Relaxed structures: Cmce Ga(111) on R3m KNO3(11-20)

3 cells of Ga(111) on 3 of KNO3(11-20), with [10-1] along [1-102]; the film is strained by +3.5% and −3.7% in the plane and +0.4% along its normal. The learned potential PET-MAD placed the film on the substrate, for up to three pairs of terminations. DFT then relaxed up to 6 Å on each side of the interface, with the rest of the substrate held and the rest of the film rigid, and the same atoms of each slab alone.

The interface (Ga48K21N21O63), relaxed in r2SCAN+rVV10:
153
Lattice="1.2526 6.1993 0 -12.5098 0 0 0 0 43.2" pbc="T T F"
O -9.229 4.579 6.612
O -5.06 4.579 6.612
O -0.89 4.579 6.612
K -8.393 0.008 7.473
K -4.223 0.008 7.473
K -0.053 0.008 7.473
O -8.554 2.702 7.466
O -4.384 2.702 7.466
O -0.214 2.702 7.466
N -9.249 3.734 7.535
N -5.079 3.734 7.535
N -0.909 3.734 7.535
O -9.948 3.95 8.559
O -5.778 3.95 8.559
O -1.608 3.95 8.559
O -10.563 0.816 9.123
O -6.393 0.816 9.123
O -2.224 0.816 9.123
N -10.092 0.388 10.2
N -5.922 0.388 10.2
N -1.752 0.388 10.2
K -7.767 3.033 10.206
K -3.597 3.033 10.206
K 0.573 3.033 10.206
O -7.879 5.784 10.187
O -3.709 5.784 10.187
O 0.461 5.784 10.187
O -10.548 0.8 11.291
O -6.378 0.8 11.291
O -2.208 0.8 11.291
O -9.917 3.922 11.863
O -5.747 3.922 11.863
O -1.577 3.922 11.863
O -8.493 2.677 12.955
O -4.323 2.677 12.955
O -0.153 2.677 12.955
N -9.452 3.496 12.955
N -5.282 3.496 12.955
N -1.112 3.496 12.955
K -7.147 6.131 12.955
K -2.977 6.131 12.955
K 1.193 6.131 12.955
O -9.917 3.922 14.048
O -5.747 3.922 14.048
O -1.577 3.922 14.048
O -10.543 0.823 14.582
O -6.373 0.823 14.582
O -2.203 0.823 14.582
N -10.078 0.396 15.674
N -5.908 0.396 15.674
N -1.738 0.396 15.674
K -7.773 3.031 15.674
K -3.603 3.031 15.674
K 0.567 3.031 15.674
O -7.867 5.776 15.674
O -3.697 5.776 15.674
O 0.473 5.776 15.674
O -10.543 0.823 16.766
O -6.373 0.823 16.766
O -2.203 0.823 16.766
O -9.917 3.922 17.3
O -5.747 3.922 17.3
O -1.577 3.922 17.3
O -8.493 2.677 18.392
O -4.323 2.677 18.392
O -0.153 2.677 18.392
N -9.452 3.496 18.392
N -5.282 3.496 18.392
N -1.112 3.496 18.392
K -7.147 6.131 18.392
K -2.977 6.131 18.392
K 1.193 6.131 18.392
O -9.917 3.922 19.484
O -5.747 3.922 19.484
O -1.577 3.922 19.484
O -6.357 0.795 20.003
O -10.516 0.772 20.084
O -2.214 0.827 20.089
N -5.89 0.384 21.093
K -7.723 3.035 21.057
K -3.574 3.04 21.066
O -3.684 5.771 21.098
N -10.094 0.367 21.197
N -1.769 0.409 21.186
K 0.59 3.025 21.176
O -7.864 5.778 21.247
O 0.432 5.794 21.206
O -6.357 0.813 22.171
O -10.609 0.791 22.255
O -2.264 0.832 22.264
O -9.963 3.823 22.783
O -1.566 3.96 22.775
O -5.395 3.773 22.856
N -9.048 3.863 23.645
O -8.171 2.969 23.676
N -1.391 3.231 23.785
O -0.355 2.568 23.937
K -3.117 6.056 23.921
K -8.342 0.359 23.973
K 1.141 6.02 23.95
N -5.379 3.549 24.08
O -9.015 4.8 24.477
O -5.27 2.425 24.563
O -2.307 3.232 24.681
O -5.44 4.593 24.853
Ga -1.823 2.563 26.654
Ga -2.224 0.023 26.941
Ga -5.472 4.614 26.95
Ga -10.475 0.645 26.965
Ga -9.752 4.268 27.157
Ga -8.459 2.094 27.292
Ga 0.262 4.054 27.255
Ga -5.994 2.03 27.388
Ga -3.404 6.055 27.536
Ga 0.02 1.452 28.037
Ga -7.48 5.428 28.038
Ga -3.657 3.315 28.069
Ga -0.033 5.779 29.406
Ga -8.742 3.641 29.596
Ga -4.93 1.54 29.715
Ga -9.136 1.079 29.925
Ga -0.295 3.208 30
Ga -4.067 5.184 30.044
Ga -11.556 0.912 30.471
Ga -2.711 2.957 30.496
Ga -6.517 5.05 30.476
Ga -10.632 4.544 30.932
Ga -3.012 0.336 31.022
Ga -6.867 2.411 30.973
Ga -8.171 0.666 32.498
Ga -11.923 2.732 32.498
Ga -3.166 4.799 32.498
Ga -12.331 0.119 32.913
Ga -3.574 2.185 32.913
Ga -7.326 4.252 32.913
Ga -5.981 2.026 33.545
Ga -9.733 4.092 33.545
Ga -0.976 6.158 33.545
Ga -10.065 1.5 33.844
Ga -1.307 3.566 33.844
Ga -5.06 5.633 33.844
Ga -2.646 1.828 35.376
Ga -6.398 3.894 35.376
Ga -10.15 5.961 35.376
Ga -6.656 1.03 36.085
Ga -10.408 3.097 36.085
Ga -1.651 5.163 36.085
Ga -9.135 0.901 36.313
Ga -0.378 2.967 36.313
Ga -4.13 5.034 36.313
Ga -0.909 0.417 36.595
Ga -4.662 2.484 36.595
Ga -8.414 4.55 36.595

The strained slab of Cmce Ga(111) alone (Ga48), relaxed in r2SCAN+rVV10:
48
Lattice="1.2526 6.1993 0 -12.5098 0 0 0 0 24" pbc="T T F"
Ga -1.55 2.568 6.846
Ga -2.06 0.171 7.649
Ga -10.448 0.677 7.722
Ga -5.205 4.735 7.74
Ga -5.909 2.22 7.805
Ga -9.718 4.284 7.81
Ga -4.516 0.055 7.949
Ga 0.281 4.069 7.897
Ga -8.382 2.078 7.98
Ga -3.392 3.078 8.522
Ga -7.376 5.397 8.635
Ga -0.033 1.495 8.719
Ga 0.058 5.759 10.14
Ga -4.901 1.594 10.231
Ga -8.666 3.673 10.222
Ga -4.01 5.181 10.484
Ga -9.035 1.084 10.578
Ga -0.292 3.231 10.665
Ga -11.471 0.943 11.063
Ga -2.728 3.002 11.108
Ga -6.425 5.067 11.097
Ga -3.029 0.362 11.599
Ga -6.777 2.437 11.587
Ga -10.547 4.526 11.578
Ga -8.107 0.684 13.104
Ga -11.86 2.75 13.104
Ga -3.102 4.816 13.104
Ga -12.267 0.137 13.519
Ga -3.51 2.203 13.519
Ga -7.262 4.269 13.519
Ga -5.917 2.043 14.151
Ga -9.669 4.11 14.151
Ga -0.912 6.176 14.151
Ga -10.001 1.518 14.45
Ga -1.244 3.584 14.45
Ga -4.996 5.651 14.45
Ga -2.582 1.846 15.982
Ga -6.334 3.912 15.982
Ga -10.087 5.978 15.982
Ga -6.592 1.048 16.691
Ga -10.344 3.115 16.691
Ga -1.587 5.181 16.691
Ga -9.072 0.918 16.919
Ga -0.314 2.985 16.919
Ga -4.067 5.051 16.919
Ga -0.846 0.435 17.201
Ga -4.598 2.502 17.201
Ga -8.35 4.568 17.201
